Relaxed structures from a DFT study of an adlayer of atomic N on Ni/Si-terminated NiSi(010) (axes b < a < c)

They can include metastable forms and reference structures, such as a clean host or a free molecule. Learned potentials proposed many of the starting structures, and made any amorphous part.

A slab (N14Ni40Si40), relaxed in rev-vdW-DF2 with the first 32 atoms held:
94
Lattice="11.2008 0 0 -5.6004 10.3126 0 0 0 22.5" pbc="T T F"
Ni 1.742 0.04 6
Ni 7.342 0.04 6
Si -0.473 0.931 6
Si 5.128 0.931 6
Ni 1.058 2.618 6
Ni 6.659 2.618 6
Si 3.273 3.509 6
Si 8.873 3.509 6
Ni 1.742 5.196 6
Ni 7.343 5.196 6
Si -0.473 6.087 6
Si 5.128 6.087 6
Ni 1.058 7.774 6
Ni 6.659 7.774 6
Si -2.328 8.666 6
Si 3.273 8.666 6
Si 2.328 1.647 7.682
Si 7.928 1.647 7.682
Ni -1.058 2.538 7.682
Ni 4.542 2.538 7.682
Si 0.473 4.225 7.682
Si 6.073 4.225 7.682
Ni -1.742 5.117 7.682
Ni 3.858 5.117 7.682
Si -3.273 6.803 7.682
Si 2.328 6.803 7.682
Ni -1.058 7.695 7.682
Ni 4.542 7.695 7.682
Si 0.473 9.382 7.682
Si 6.073 9.382 7.682
Ni -1.742 10.273 7.682
Ni 3.858 10.273 7.682
Si -0.406 0.916 9.3
Si 5.138 0.924 9.342
Si 3.223 3.503 9.305
Si 8.864 3.583 9.329
Ni 1.71 5.231 9.328
Si 5.196 6.096 9.29
Si 3.191 8.67 9.283
Ni 1.757 0.029 9.413
Ni 7.309 0.067 9.39
Ni 1.099 2.63 9.35
Ni 6.67 2.651 9.354
Ni 7.341 5.239 9.422
Si -0.523 6.135 9.407
Ni 1.019 7.808 9.381
Ni 6.712 7.789 9.43
Si -2.283 8.642 9.425
Ni -0.966 2.541 10.795
Ni 3.825 5.137 10.796
Ni 4.493 7.67 10.803
Ni 3.854 10.241 10.848
Si 8.073 1.721 10.877
Ni 4.535 2.524 10.865
Si 2.414 1.626 11.001
Si 5.988 4.243 10.976
Si 0.491 4.274 10.988
Ni -1.725 5.094 11.021
Si 2.301 6.845 10.975
Si 5.996 9.384 10.973
Ni -1.686 10.244 10.997
Ni -1.125 7.674 11.129
Si 0.447 9.458 11.072
Si -3.294 6.82 11.188
N 7.886 2.198 12.568
N 2.099 1.865 12.735
N 6.221 4.556 12.721
Ni 1.732 5.185 12.656
N 2.045 7.236 12.694
N -5.032 9.776 12.712
Ni 7.312 0.336 12.818
Si 9.368 3.009 12.945
Ni 0.554 3.07 12.925
Si 4.716 5.449 12.939
Si 3.54 8.073 12.934
Si 10.325 0.39 13.029
Ni 6.174 2.59 12.987
Si -0.449 5.502 13.024
Ni 0.636 8.525 13.033
Si 3.515 2.827 13.082
Ni -3.288 10.213 13.099
Ni 6.655 7.983 13.192
N -1.991 4.695 13.268
Ni 7.609 5.749 13.3
Si 5.039 0.367 13.38
N 3.381 4.496 13.423
N 4.865 7.095 13.403
N -0.635 7.181 13.363
N 3.379 9.709 13.391
N -0.758 1.927 13.737
Si -2.015 8.063 13.78
N 4.686 1.965 13.927
N -1.762 9.7 14.117
N -3.325 7.176 14.357

A slab (N14Ni40Si40), relaxed in rev-vdW-DF2 with the first 32 atoms held:
94
Lattice="11.2008 0 0 -5.6004 10.3126 0 0 0 22.5" pbc="T T F"
Ni 1.742 0.04 6
Ni 7.342 0.04 6
Si -0.473 0.931 6
Si 5.128 0.931 6
Ni 1.058 2.618 6
Ni 6.659 2.618 6
Si 3.273 3.509 6
Si 8.873 3.509 6
Ni 1.742 5.196 6
Ni 7.343 5.196 6
Si -0.473 6.087 6
Si 5.128 6.087 6
Ni 1.058 7.774 6
Ni 6.659 7.774 6
Si -2.328 8.666 6
Si 3.273 8.666 6
Si 2.328 1.647 7.682
Si 7.928 1.647 7.682
Ni -1.058 2.538 7.682
Ni 4.542 2.538 7.682
Si 0.473 4.225 7.682
Si 6.073 4.225 7.682
Ni -1.742 5.117 7.682
Ni 3.858 5.117 7.682
Si -3.273 6.803 7.682
Si 2.328 6.803 7.682
Ni -1.058 7.695 7.682
Ni 4.542 7.695 7.682
Si 0.473 9.382 7.682
Si 6.073 9.382 7.682
Ni -1.742 10.273 7.682
Ni 3.858 10.273 7.682
Si 5.141 0.93 9.326
Si -0.449 0.981 9.328
Ni 6.672 2.632 9.341
Si 3.222 3.504 9.309
Si 5.213 6.09 9.279
Si 3.217 8.688 9.297
Ni 1.732 0.065 9.375
Ni 7.295 0.05 9.366
Ni 1.07 2.654 9.397
Si 8.879 3.524 9.355
Ni 1.715 5.234 9.374
Ni 7.372 5.222 9.39
Si -0.515 6.114 9.398
Ni 1.055 7.792 9.418
Ni 6.703 7.806 9.412
Si -2.333 8.636 9.379
Ni 3.895 5.104 10.817
Ni 4.585 7.7 10.784
Ni 4.551 2.539 10.86
Si 5.992 9.452 10.945
Ni -1.779 10.262 10.909
Ni 3.814 10.291 10.854
Si 2.368 1.672 11.036
Si 7.923 1.694 11.007
Ni -1.074 2.527 10.963
Si 0.478 4.277 11.036
Si 6.075 4.259 10.965
Ni -1.729 5.078 11.019
Si 2.445 6.854 10.974
Si 0.331 9.375 10.988
Ni -1.2 7.626 11.07
Si -3.342 6.796 11.159
N -4.965 9.952 12.642
Ni 6.728 2.65 12.698
N 6.338 4.651 12.685
N 2.463 7.265 12.723
N 0.723 9.742 12.692
N 2.116 2.037 12.776
Ni 1.762 5.453 12.82
Ni 0.757 7.765 12.801
Si 10.344 0.519 12.949
Si 4.84 5.513 12.936
Ni 7.858 0.523 12.965
Si 3.591 2.943 12.962
Si 8.887 3.072 12.994
Ni 0.574 3.343 13.028
Si 3.848 8.198 13.04
Si 4.866 0.323 13.1
Si -0.567 5.559 13.059
Ni 2.333 0.045 13.202
N -0.944 7.268 13.184
N 4.999 2.023 13.296
N -2.125 4.789 13.26
Ni -4.465 8.221 13.348
N -0.878 2.174 13.419
N 3.468 4.586 13.412
Ni 7.561 5.938 13.38
N 5.095 7.124 13.46
N 3.646 9.744 13.71
Si -2.1 8.255 13.943
N -1.712 9.871 14.25
N -3.345 7.292 14.545

A slab (N16Ni40Si40), relaxed in rev-vdW-DF2 with the first 32 atoms held:
96
Lattice="11.2008 0 0 -5.6004 10.3126 0 0 0 22.5" pbc="T T F"
Ni 1.742 0.04 6
Ni 7.342 0.04 6
Si -0.473 0.931 6
Si 5.128 0.931 6
Ni 1.058 2.618 6
Ni 6.659 2.618 6
Si 3.273 3.509 6
Si 8.873 3.509 6
Ni 1.742 5.196 6
Ni 7.343 5.196 6
Si -0.473 6.087 6
Si 5.128 6.087 6
Ni 1.058 7.774 6
Ni 6.659 7.774 6
Si -2.328 8.666 6
Si 3.273 8.666 6
Si 2.328 1.647 7.682
Si 7.928 1.647 7.682
Ni -1.058 2.538 7.682
Ni 4.542 2.538 7.682
Si 0.473 4.225 7.682
Si 6.073 4.225 7.682
Ni -1.742 5.117 7.682
Ni 3.858 5.117 7.682
Si -3.273 6.803 7.682
Si 2.328 6.803 7.682
Ni -1.058 7.695 7.682
Ni 4.542 7.695 7.682
Si 0.473 9.382 7.682
Si 6.073 9.382 7.682
Ni -1.742 10.273 7.682
Ni 3.858 10.273 7.682
Si -0.438 0.864 9.349
Ni 1.09 2.633 9.341
Si 3.207 3.503 9.271
Si 8.866 3.598 9.32
Si 5.186 6.11 9.281
Si -2.329 8.671 9.334
Si 3.258 8.753 9.337
Ni 1.735 0.032 9.372
Ni 7.311 0.088 9.442
Si 5.138 0.916 9.351
Ni 6.683 2.643 9.396
Ni 1.703 5.224 9.393
Ni 7.319 5.21 9.429
Si -0.447 6.061 9.35
Ni 1.062 7.827 9.374
Ni 6.71 7.785 9.391
Ni -0.923 2.599 10.706
Ni 3.798 5.139 10.751
Ni 4.572 7.691 10.833
Si 8.142 1.733 10.935
Ni 4.483 2.509 10.86
Si 2.383 6.874 10.917
Ni -1.038 7.643 10.906
Si 2.294 1.698 10.985
Si 5.907 4.25 10.975
Ni -1.584 5.064 11.044
Si -3.15 6.76 10.979
Si 0.369 9.402 11.041
Ni -1.807 10.259 10.954
Si 6.1 9.368 11.089
Ni 3.944 10.217 11.06
Si 0.594 4.259 11.2
N 8.016 2.402 12.612
N 2.128 7.354 12.611
N 1.961 2.075 12.695
N 5.933 4.693 12.715
N -3.56 7.071 12.685
Ni 1.655 0.071 12.762
Si -1.621 3.115 12.841
N 0.563 9.679 12.818
Ni 7.647 5.138 12.908
Si 3.609 8.266 12.883
Ni 7.5 0.673 12.977
Ni 6.255 2.773 12.989
Si 3.485 2.898 12.98
Si 4.53 5.628 12.986
Si 4.747 0.357 13.059
Si -2.069 7.967 13.083
N -1.802 4.772 13.24
Ni 0.456 7.74 13.239
N -2.208 9.668 13.197
Ni 1.635 5.603 13.319
Ni 6.274 8.271 13.253
N 3.48 9.944 13.265
N 3.29 4.548 13.42
Si 10.548 0.499 13.558
Ni 0.834 3.343 13.564
N 4.715 7.194 13.644
N 4.693 1.931 13.714
N -0.668 2.162 13.869
Si -0.667 5.718 14.059
N -5.057 9.801 14.187
N -1.103 7.327 14.318
N 0.602 4.769 14.654

A slab (N16Ni40Si40), relaxed in rev-vdW-DF2 with the first 32 atoms held:
96
Lattice="11.2008 0 0 -5.6004 10.3126 0 0 0 22.5" pbc="T T F"
Ni 1.742 0.04 6
Ni 7.342 0.04 6
Si -0.473 0.931 6
Si 5.128 0.931 6
Ni 1.058 2.618 6
Ni 6.659 2.618 6
Si 3.273 3.509 6
Si 8.873 3.509 6
Ni 1.742 5.196 6
Ni 7.343 5.196 6
Si -0.473 6.087 6
Si 5.128 6.087 6
Ni 1.058 7.774 6
Ni 6.659 7.774 6
Si -2.328 8.666 6
Si 3.273 8.666 6
Si 2.328 1.647 7.682
Si 7.928 1.647 7.682
Ni -1.058 2.538 7.682
Ni 4.542 2.538 7.682
Si 0.473 4.225 7.682
Si 6.073 4.225 7.682
Ni -1.742 5.117 7.682
Ni 3.858 5.117 7.682
Si -3.273 6.803 7.682
Si 2.328 6.803 7.682
Ni -1.058 7.695 7.682
Ni 4.542 7.695 7.682
Si 0.473 9.382 7.682
Si 6.073 9.382 7.682
Ni -1.742 10.273 7.682
Ni 3.858 10.273 7.682
Si -0.437 0.864 9.348
Ni 1.09 2.633 9.341
Si 3.207 3.503 9.272
Si 8.866 3.598 9.32
Si 5.186 6.109 9.281
Si -2.329 8.672 9.334
Si 3.258 8.753 9.337
Ni 1.736 0.032 9.371
Ni 7.311 0.087 9.442
Si 5.138 0.916 9.351
Ni 6.683 2.644 9.397
Ni 1.703 5.224 9.393
Ni 7.319 5.21 9.429
Si -0.446 6.061 9.35
Ni 1.063 7.827 9.375
Ni 6.71 7.785 9.391
Ni -0.923 2.599 10.706
Ni 3.798 5.139 10.752
Ni 4.572 7.692 10.833
Si 8.142 1.733 10.935
Ni 4.484 2.509 10.86
Si 2.384 6.874 10.918
Ni -1.037 7.643 10.905
Si 2.295 1.697 10.986
Si 5.907 4.25 10.975
Ni -1.584 5.064 11.043
Si -3.15 6.761 10.978
Si 0.37 9.401 11.042
Ni -1.807 10.259 10.955
Si 6.101 9.368 11.089
Ni 3.945 10.217 11.06
Si 0.595 4.259 11.2
N 8.016 2.404 12.612
N 2.129 7.353 12.612
N 1.962 2.074 12.696
N 5.934 4.694 12.716
N -3.558 7.071 12.684
Ni 1.656 0.07 12.763
Si -1.62 3.116 12.841
N 0.564 9.68 12.819
Ni 7.648 5.137 12.906
Si 3.61 8.267 12.883
Ni 7.501 0.675 12.978
Ni 6.255 2.774 12.989
Si 3.486 2.899 12.98
Si 4.531 5.629 12.986
Si 4.748 0.358 13.059
Si -2.068 7.966 13.082
N -1.801 4.773 13.239
Ni 0.458 7.741 13.24
N -2.206 9.668 13.194
Ni 1.636 5.603 13.322
Ni 6.276 8.271 13.254
N 3.479 9.945 13.265
N 3.291 4.549 13.418
Si 10.547 0.501 13.557
Ni 0.836 3.343 13.566
N 4.716 7.195 13.645
N 4.694 1.932 13.715
N -0.668 2.163 13.87
Si -0.666 5.718 14.06
N -5.059 9.802 14.185
N -1.102 7.329 14.317
N 0.602 4.769 14.655

A slab (N16Ni40Si40), relaxed in rev-vdW-DF2 with the first 32 atoms held:
96
Lattice="11.2008 0 0 -5.6004 10.3126 0 0 0 22.5" pbc="T T F"
Ni 1.742 0.04 6
Ni 7.342 0.04 6
Si -0.473 0.931 6
Si 5.128 0.931 6
Ni 1.058 2.618 6
Ni 6.659 2.618 6
Si 3.273 3.509 6
Si 8.873 3.509 6
Ni 1.742 5.196 6
Ni 7.343 5.196 6
Si -0.473 6.087 6
Si 5.128 6.087 6
Ni 1.058 7.774 6
Ni 6.659 7.774 6
Si -2.328 8.666 6
Si 3.273 8.666 6
Si 2.328 1.647 7.682
Si 7.928 1.647 7.682
Ni -1.058 2.538 7.682
Ni 4.542 2.538 7.682
Si 0.473 4.225 7.682
Si 6.073 4.225 7.682
Ni -1.742 5.117 7.682
Ni 3.858 5.117 7.682
Si -3.273 6.803 7.682
Si 2.328 6.803 7.682
Ni -1.058 7.695 7.682
Ni 4.542 7.695 7.682
Si 0.473 9.382 7.682
Si 6.073 9.382 7.682
Ni -1.742 10.273 7.682
Ni 3.858 10.273 7.682
Si -0.425 0.875 9.332
Si 5.143 0.923 9.342
Ni 1.098 2.655 9.338
Si 3.257 3.558 9.32
Si 8.841 3.592 9.294
Si -2.355 8.663 9.318
Si 3.262 8.735 9.335
Ni 1.736 0.041 9.365
Ni 7.306 0.059 9.442
Ni 6.669 2.638 9.363
Ni 1.74 5.225 9.438
Ni 7.324 5.22 9.392
Si -0.446 6.061 9.366
Si 5.148 6.053 9.352
Ni 1.066 7.808 9.381
Ni 6.673 7.781 9.366
Ni -0.957 2.596 10.682
Ni 4.578 7.699 10.841
Si 8.115 1.711 10.879
Ni 4.537 2.533 10.867
Si 2.437 6.834 10.916
Ni -1.091 7.649 10.908
Ni -1.809 10.271 10.914
Si 2.318 1.705 10.952
Ni -1.664 5.072 11.019
Ni 3.934 5.069 11.032
Si -3.226 6.787 10.966
Si 0.347 9.386 11.048
Ni 3.945 10.227 11.028
Si 6.082 4.219 11.072
Si 6.094 9.382 11.072
Si 0.54 4.262 11.172
N 7.926 2.314 12.561
N 2.079 7.346 12.582
N 1.96 2.093 12.655
N -3.676 7.094 12.658
Ni 1.609 0.103 12.762
Si 9.471 3.081 12.785
Ni 7.368 5.116 12.843
N 0.497 9.657 12.837
Si 3.487 2.925 12.909
Si 3.57 8.232 12.874
Si 4.676 0.345 13.05
Ni 7.445 0.62 12.978
N -1.97 4.742 13.091
Si -2.188 7.978 13.063
Ni 6.297 2.968 13.165
N 3.253 4.616 13.201
Ni 1.551 5.575 13.215
Ni 0.389 7.716 13.193
Ni 6.189 8.328 13.25
N -2.278 9.673 13.25
N 3.423 9.925 13.213
Si 4.657 5.602 13.315
Si 10.47 0.513 13.527
Ni 0.765 3.331 13.48
N 4.692 1.947 13.654
N -0.755 2.174 13.832
N 5.949 4.652 13.849
N 4.654 7.245 13.753
Si -0.813 5.675 13.909
N -1.185 7.284 14.234
N -5.121 9.856 14.182
N 0.475 4.765 14.522

A slab (N16Ni40Si40), relaxed in rev-vdW-DF2 with the first 32 atoms held:
96
Lattice="11.2008 0 0 -5.6004 10.3126 0 0 0 22.5" pbc="T T F"
Ni 1.742 0.04 6
Ni 7.342 0.04 6
Si -0.473 0.931 6
Si 5.128 0.931 6
Ni 1.058 2.618 6
Ni 6.659 2.618 6
Si 3.273 3.509 6
Si 8.873 3.509 6
Ni 1.742 5.196 6
Ni 7.343 5.196 6
Si -0.473 6.087 6
Si 5.128 6.087 6
Ni 1.058 7.774 6
Ni 6.659 7.774 6
Si -2.328 8.666 6
Si 3.273 8.666 6
Si 2.328 1.647 7.682
Si 7.928 1.647 7.682
Ni -1.058 2.538 7.682
Ni 4.542 2.538 7.682
Si 0.473 4.225 7.682
Si 6.073 4.225 7.682
Ni -1.742 5.117 7.682
Ni 3.858 5.117 7.682
Si -3.273 6.803 7.682
Si 2.328 6.803 7.682
Ni -1.058 7.695 7.682
Ni 4.542 7.695 7.682
Si 0.473 9.382 7.682
Si 6.073 9.382 7.682
Ni -1.742 10.273 7.682
Ni 3.858 10.273 7.682
Si 3.27 3.495 9.332
Si 8.808 3.485 9.261
Ni 1.806 5.229 9.347
Si -0.342 6.094 9.251
Si 5.148 6.067 9.329
Ni 6.635 7.798 9.325
Si -2.411 8.703 9.29
Ni 1.695 0.074 9.4
Si -0.488 0.904 9.4
Si 5.12 0.925 9.381
Ni 1.094 2.639 9.355
Ni 6.669 2.615 9.435
Ni 7.282 5.147 9.414
Ni 1.104 7.848 9.393
Si 3.279 8.749 9.356
Ni 7.301 0.082 9.47
Ni -1.661 5.065 10.726
Ni -1.087 7.65 10.746
Ni -0.969 2.608 10.766
Si -3.216 6.717 10.824
Ni 3.89 5.069 10.93
Ni 4.556 7.665 10.887
Si 2.323 1.7 11.026
Si 8.11 1.719 11.026
Ni 4.522 2.515 10.966
Si 0.613 4.336 11.035
Si 2.404 6.818 10.95
Ni -1.811 10.247 10.959
Si 0.349 9.36 11.062
Si 6.049 9.389 11.081
Ni 3.893 10.196 11.093
Si 6.068 4.236 11.181
N -1.178 4.077 12.346
N -3.678 7.115 12.462
N 7.874 2.275 12.704
N 2.04 7.169 12.663
Ni 1.595 0.034 12.828
N 1.946 2.017 12.758
Si -2.142 7.943 12.793
Ni 0.423 3.107 12.9
N 6.317 4.659 12.942
N 0.456 9.468 12.863
Ni 7.386 0.489 12.963
Ni 1.54 5.31 13.033
Si 3.52 8.062 12.963
Si 4.717 0.265 13.12
Ni 6.102 2.561 13.063
Si 3.457 2.813 13.117
Si 4.752 5.454 13.128
Ni 0.268 7.431 13.085
Ni 6.177 8.23 13.167
N -2.261 9.591 13.189
N 3.348 9.743 13.305
N 3.347 4.495 13.437
Si 10.376 0.336 13.618
Si 9.145 3.057 13.56
Ni 7.96 5.665 13.58
N 4.715 7.069 13.691
Si -0.798 5.251 13.75
N 4.575 1.784 13.89
N -0.83 1.96 13.942
N -1.464 6.849 13.919
N -5.146 9.704 14.176
N -2.178 4.416 14.596

A slab (N17Ni40Si40), relaxed in rev-vdW-DF2 with the first 32 atoms held:
97
Lattice="11.2008 0 0 -5.6004 10.3126 0 0 0 22.5" pbc="T T F"
Ni 1.742 0.04 6
Ni 7.342 0.04 6
Si -0.473 0.931 6
Si 5.128 0.931 6
Ni 1.058 2.618 6
Ni 6.659 2.618 6
Si 3.273 3.509 6
Si 8.873 3.509 6
Ni 1.742 5.196 6
Ni 7.343 5.196 6
Si -0.473 6.087 6
Si 5.128 6.087 6
Ni 1.058 7.774 6
Ni 6.659 7.774 6
Si -2.328 8.666 6
Si 3.273 8.666 6
Si 2.328 1.647 7.682
Si 7.928 1.647 7.682
Ni -1.058 2.538 7.682
Ni 4.542 2.538 7.682
Si 0.473 4.225 7.682
Si 6.073 4.225 7.682
Ni -1.742 5.117 7.682
Ni 3.858 5.117 7.682
Si -3.273 6.803 7.682
Si 2.328 6.803 7.682
Ni -1.058 7.695 7.682
Ni 4.542 7.695 7.682
Si 0.473 9.382 7.682
Si 6.073 9.382 7.682
Ni -1.742 10.273 7.682
Ni 3.858 10.273 7.682
Ni 1.73 0.032 9.341
Ni 1.021 2.642 9.341
Si 3.201 3.494 9.283
Si 8.857 3.559 9.341
Si 5.218 6.077 9.283
Ni 1.084 7.814 9.344
Ni 6.706 7.8 9.341
Si -2.291 8.717 9.336
Si 3.249 8.745 9.327
Si -0.468 0.895 9.361
Si 5.118 0.908 9.388
Ni 6.677 2.65 9.426
Ni 1.72 5.205 9.415
Ni 7.336 5.213 9.441
Si -0.441 6.054 9.35
Ni 7.325 0.096 9.465
Ni -1.028 2.572 10.842
Ni 3.884 5.111 10.803
Ni 4.591 7.678 10.795
Si 2.272 1.65 10.907
Ni 4.447 2.515 10.859
Si 2.415 6.84 10.89
Si -3.083 6.87 10.874
Ni -0.944 7.669 10.87
Si 8.022 1.675 11.03
Ni -1.651 5.072 11.028
Si 0.424 9.434 11.047
Si 6.09 9.377 11.034
Ni -1.834 10.197 11.025
Ni 3.937 10.218 11.046
Si 5.991 4.197 11.101
Si 0.503 4.279 11.162
N -3.35 7.439 12.525
N 1.865 2.063 12.604
N 2.143 7.267 12.593
Ni 1.684 0.048 12.715
N 7.765 2.172 12.688
Si 3.311 2.985 12.832
Ni 7.434 5.698 12.833
N 0.619 9.647 12.801
N 4.708 2.029 12.867
Si 9.22 3.066 12.912
N 6.07 4.453 12.905
Si 3.644 8.146 12.863
Si 4.66 5.504 13.024
Si -1.885 8.194 13.051
Ni 0.471 7.703 13.192
Ni 6.285 8.183 13.185
N 3.482 9.835 13.169
N -2.198 4.724 13.33
Ni 1.584 5.537 13.258
N -2.074 9.868 13.253
Si 10.527 0.457 13.397
Ni 0.658 3.328 13.374
N 3.283 4.564 13.435
Si 4.97 0.419 13.487
Ni 7.488 0.391 13.73
N -0.807 2.125 13.733
N 4.737 7.095 13.672
Ni 6.19 2.698 13.79
Si -0.92 5.662 13.949
N -5.067 9.782 14.079
N -1.103 7.306 14.26
N 0.401 4.744 14.457
N 6.095 1.085 14.663

A slab (N17Ni40Si40), relaxed in rev-vdW-DF2 with the first 32 atoms held:
97
Lattice="11.2008 0 0 -5.6004 10.3126 0 0 0 22.5" pbc="T T F"
Ni 1.742 0.04 6
Ni 7.342 0.04 6
Si -0.473 0.931 6
Si 5.128 0.931 6
Ni 1.058 2.618 6
Ni 6.659 2.618 6
Si 3.273 3.509 6
Si 8.873 3.509 6
Ni 1.742 5.196 6
Ni 7.343 5.196 6
Si -0.473 6.087 6
Si 5.128 6.087 6
Ni 1.058 7.774 6
Ni 6.659 7.774 6
Si -2.328 8.666 6
Si 3.273 8.666 6
Si 2.328 1.647 7.682
Si 7.928 1.647 7.682
Ni -1.058 2.538 7.682
Ni 4.542 2.538 7.682
Si 0.473 4.225 7.682
Si 6.073 4.225 7.682
Ni -1.742 5.117 7.682
Ni 3.858 5.117 7.682
Si -3.273 6.803 7.682
Si 2.328 6.803 7.682
Ni -1.058 7.695 7.682
Ni 4.542 7.695 7.682
Si 0.473 9.382 7.682
Si 6.073 9.382 7.682
Ni -1.742 10.273 7.682
Ni 3.858 10.273 7.682
Si 5.17 0.922 9.32
Si 3.23 3.553 9.294
Si -2.366 8.671 9.321
Si 3.268 8.739 9.341
Ni 1.722 0.067 9.358
Ni 7.335 0.072 9.401
Si -0.487 0.934 9.382
Ni 1.024 2.65 9.366
Ni 6.706 2.649 9.376
Si 8.909 3.55 9.381
Ni 1.711 5.216 9.408
Ni 7.36 5.207 9.404
Si -0.463 6.039 9.366
Si 5.144 6.072 9.355
Ni 1.073 7.79 9.362
Ni 6.694 7.785 9.377
Ni 4.568 2.545 10.806
Ni 4.599 7.734 10.814
Si 2.381 1.737 10.906
Ni 3.837 5.017 10.947
Si 2.463 6.829 10.896
Ni -1.048 7.654 10.863
Ni -1.774 10.274 10.894
Ni -1.112 2.523 11.001
Si 6.048 4.304 10.985
Si -3.18 6.755 10.993
Si 0.394 9.384 10.975
Si 7.903 1.669 11.082
Si 0.53 4.223 11.128
Ni -1.62 5.054 11.079
Si -5.091 9.419 11.056
Ni 3.917 10.263 11.065
N 2.073 2.186 12.589
N 2.176 7.357 12.576
Ni 1.771 0.169 12.677
Ni 6.334 2.658 12.741
N 6.206 4.665 12.684
N -3.513 7.16 12.692
N 0.609 9.689 12.724
Si 3.629 8.272 12.839
Si 3.602 2.993 12.905
Si 4.811 0.411 12.979
Si 9.164 3.172 13.03
Si -2.02 8.042 13.009
Ni 7.522 0.683 13.135
Si 10.548 0.56 13.245
N -2.043 4.869 13.207
Ni 0.499 7.751 13.152
Ni 6.346 8.431 13.192
N -2.143 9.732 13.157
N -0.624 2.265 13.349
Ni 0.858 3.429 13.319
N 3.502 4.676 13.281
Ni 1.757 5.623 13.265
N 3.482 9.937 13.258
N 4.851 7.249 13.395
Si 4.977 5.527 13.631
N 4.73 1.959 13.655
N 7.858 2.347 13.708
Ni 7.447 5.575 13.825
Si -0.717 5.724 13.875
N -5.04 10.001 14.032
N -1.057 7.343 14.215
N 0.564 4.795 14.453
N 6.156 5.518 14.936

A slab (N18Ni40Si40), relaxed in rev-vdW-DF2 with the first 32 atoms held:
98
Lattice="11.2008 0 0 -5.6004 10.3126 0 0 0 22.5" pbc="T T F"
Ni 1.742 0.04 6
Ni 7.342 0.04 6
Si -0.473 0.931 6
Si 5.128 0.931 6
Ni 1.058 2.618 6
Ni 6.659 2.618 6
Si 3.273 3.509 6
Si 8.873 3.509 6
Ni 1.742 5.196 6
Ni 7.343 5.196 6
Si -0.473 6.087 6
Si 5.128 6.087 6
Ni 1.058 7.774 6
Ni 6.659 7.774 6
Si -2.328 8.666 6
Si 3.273 8.666 6
Si 2.328 1.647 7.682
Si 7.928 1.647 7.682
Ni -1.058 2.538 7.682
Ni 4.542 2.538 7.682
Si 0.473 4.225 7.682
Si 6.073 4.225 7.682
Ni -1.742 5.117 7.682
Ni 3.858 5.117 7.682
Si -3.273 6.803 7.682
Si 2.328 6.803 7.682
Ni -1.058 7.695 7.682
Ni 4.542 7.695 7.682
Si 0.473 9.382 7.682
Si 6.073 9.382 7.682
Ni -1.742 10.273 7.682
Ni 3.858 10.273 7.682
Ni 1.716 0.053 9.347
Ni 6.652 2.624 9.279
Ni 1.04 2.653 9.322
Si 3.239 3.524 9.314
Si 5.218 6.06 9.314
Si -2.344 8.682 9.346
Si 3.249 8.712 9.312
Ni 7.308 0.059 9.447
Si -0.463 0.937 9.357
Si 5.098 0.922 9.385
Si 8.928 3.538 9.387
Ni 1.715 5.223 9.391
Si -0.459 6.094 9.354
Ni 1.061 7.824 9.375
Ni 6.707 7.785 9.394
Ni 7.328 5.177 9.529
Ni 3.88 5.144 10.844
Ni 4.577 7.69 10.831
Si 2.328 1.704 10.898
Si 8.059 1.669 10.872
Ni 4.541 2.582 10.874
Si 2.399 6.837 10.91
Ni -1.062 7.703 10.925
Ni -0.981 2.446 11.003
Ni -1.66 5.115 10.98
Ni -1.843 10.207 10.998
Ni 3.909 10.218 11.015
Si 0.47 4.256 11.073
Si -3.218 6.796 11.076
Si -5.091 9.402 11.064
Si 0.386 9.45 11.057
Si 6.418 3.922 11.346
N 7.566 2.747 12.181
N 1.918 2.221 12.57
N 2.124 7.354 12.594
Ni 1.764 0.205 12.716
Si 3.368 3.143 12.78
N -3.575 7.199 12.783
N 0.571 9.772 12.795
N 4.737 2.145 12.917
N 6.051 4.752 12.859
N -1.949 4.963 12.932
Si 4.668 5.738 12.933
Si 3.585 8.282 12.873
Si 10.32 0.641 13.137
Si -2.106 8.168 13.058
Ni 0.456 7.818 13.188
Ni 6.286 8.495 13.22
N -2.097 9.886 13.185
N -1.01 2.333 13.259
Si 8.791 3.33 13.341
Ni 0.614 3.444 13.277
N 3.301 4.749 13.334
Ni 1.59 5.657 13.313
N 3.338 9.925 13.268
Si 4.913 0.512 13.488
N 4.775 7.309 13.618
Ni 7.583 5.438 13.767
Si -0.77 5.821 13.846
Ni 6.223 2.829 13.931
N -5.202 10.153 13.89
Ni 7.366 0.273 13.963
N -1.117 7.436 14.231
N 0.399 4.777 14.478
N 7.713 3.768 14.628
N 6.007 1.115 14.738
